Relaxed structures: P4/nmm InBi(001) on P63/mmc CrSb(0001)

3 cells of InBi(001) on 5 of CrSb(0001), with [110] along [1-100]; the film is strained by +4.7% and +0.8% in the plane and −5.9% along its normal. The learned potential PET-MAD placed the film on the substrate, for up to three pairs of terminations. DFT then relaxed up to 6 Å on each side of the interface, with the rest of the substrate held and the rest of the film rigid, and the same atoms of each slab alone.

The interface (18 Bi, 25 Cr, 18 In and 25 Sb atoms), relaxed in r2SCAN+rVV10:
86
Lattice="0 7.207 0 -10.4024 -3.6035 0 0 0 40.32" pbc="T T F"
Sb -8.322 -2.402 6.573
Sb -6.241 1.201 6.573
Sb -2.08 1.201 6.573
Sb -4.161 4.805 6.573
Sb 0 4.805 6.573
Cr -8.322 0 7.948
Cr -4.161 0 7.948
Cr 0 0 7.948
Cr -6.241 3.603 7.948
Cr -2.08 3.603 7.948
Sb -6.241 -1.201 9.324
Sb -8.322 2.402 9.324
Sb -4.161 2.402 9.324
Sb 0 2.402 9.324
Sb -2.08 6.006 9.324
Cr -8.322 0 10.699
Cr -4.161 0 10.699
Cr 0 0 10.699
Cr -6.241 3.603 10.699
Cr -2.08 3.603 10.699
Sb -8.322 -2.402 12.074
Sb -6.241 1.201 12.074
Sb -2.08 1.201 12.074
Sb -4.161 4.805 12.074
Sb 0 4.805 12.074
Cr -8.322 0 13.449
Cr -4.161 0 13.449
Cr 0 0 13.449
Cr -6.241 3.603 13.449
Cr -2.08 3.603 13.449
Sb -6.242 -1.213 14.842
Sb -8.324 2.41 14.817
Sb -4.166 2.386 14.841
Sb -0.002 2.422 14.825
Sb -2.084 6.013 14.82
Cr -8.312 0.025 16.204
Cr -4.165 -0.033 16.226
Cr -0.002 0.032 16.172
Cr -6.239 3.571 16.219
Cr -2.092 3.617 16.197
Sb -0.006 4.873 17.515
Sb -8.314 -2.381 17.558
Sb -2.084 1.213 17.575
Sb -6.231 1.155 17.662
Sb -4.164 4.741 17.65
Cr -10.388 -3.532 18.925
Cr -4.106 -0.081 18.944
Cr -8.463 0.027 18.942
Cr -6.311 3.558 18.956
Cr -1.94 3.615 18.963
In -6.421 -1.198 20.223
In -4.048 2.377 20.166
Bi -1.946 6.037 20.449
Bi -8.436 2.42 20.471
Bi -10.376 -1.301 20.577
Bi -4.465 0.039 22.003
Bi -5.887 3.672 22.04
In -2.298 3.606 22.334
In -8.112 0.078 22.487
In -8.76 -2.999 23.232
In -1.677 0.72 23.301
Bi -0.126 5.212 23.825
Bi -10.341 -1.294 25.414
Bi -6.874 2.31 25.414
Bi -3.406 5.913 25.414
In -8.615 0.51 27.247
In -1.68 0.51 27.247
In -5.147 4.113 27.247
In -5.144 0.508 27.25
In -8.612 4.111 27.25
In -1.677 4.111 27.25
Bi -6.878 -1.289 29.086
Bi -10.346 2.314 29.086
Bi -3.411 2.314 29.086
Bi -10.332 -1.307 30.293
Bi -6.864 2.297 30.293
Bi -3.397 5.9 30.293
In -8.62 0.514 32.121
In -5.131 0.506 32.122
In -1.685 0.514 32.121
In -8.599 4.109 32.122
In -5.153 4.118 32.121
In -1.664 4.109 32.122
Bi -6.883 -1.275 33.85
Bi -10.351 2.328 33.85
Bi -3.416 2.328 33.85

The strained slab of P4/nmm InBi(001) alone (18 Bi and 18 In atoms), relaxed in r2SCAN+rVV10:
36
Lattice="0 7.207 0 -10.4024 -3.6035 0 0 0 26.88" pbc="T T F"
Bi -9.984 -1.639 6.712
Bi -6.517 1.964 6.712
Bi -3.049 5.568 6.712
In -8.248 0.16 8.488
In -4.783 0.162 8.474
In -1.313 0.16 8.488
In -8.251 3.766 8.474
In -4.781 3.764 8.488
In -1.316 3.766 8.474
Bi -6.514 -1.643 10.341
Bi -9.982 1.961 10.341
Bi -3.046 1.961 10.341
Bi -9.976 -1.648 11.601
Bi -6.509 1.955 11.601
Bi -3.041 5.559 11.601
In -8.249 0.155 13.434
In -4.779 0.153 13.437
In -1.314 0.155 13.434
In -8.247 3.757 13.437
In -4.782 3.759 13.434
In -1.312 3.757 13.437
Bi -6.513 -1.644 15.273
Bi -9.98 1.96 15.273
Bi -3.046 1.96 15.273
Bi -9.967 -1.661 16.48
Bi -6.499 1.942 16.48
Bi -3.032 5.546 16.48
In -8.255 0.16 18.308
In -4.766 0.151 18.309
In -1.32 0.16 18.308
In -8.234 3.755 18.309
In -4.787 3.763 18.308
In -1.299 3.755 18.309
Bi -6.518 -1.63 20.037
Bi -9.986 1.974 20.037
Bi -3.051 1.974 20.037
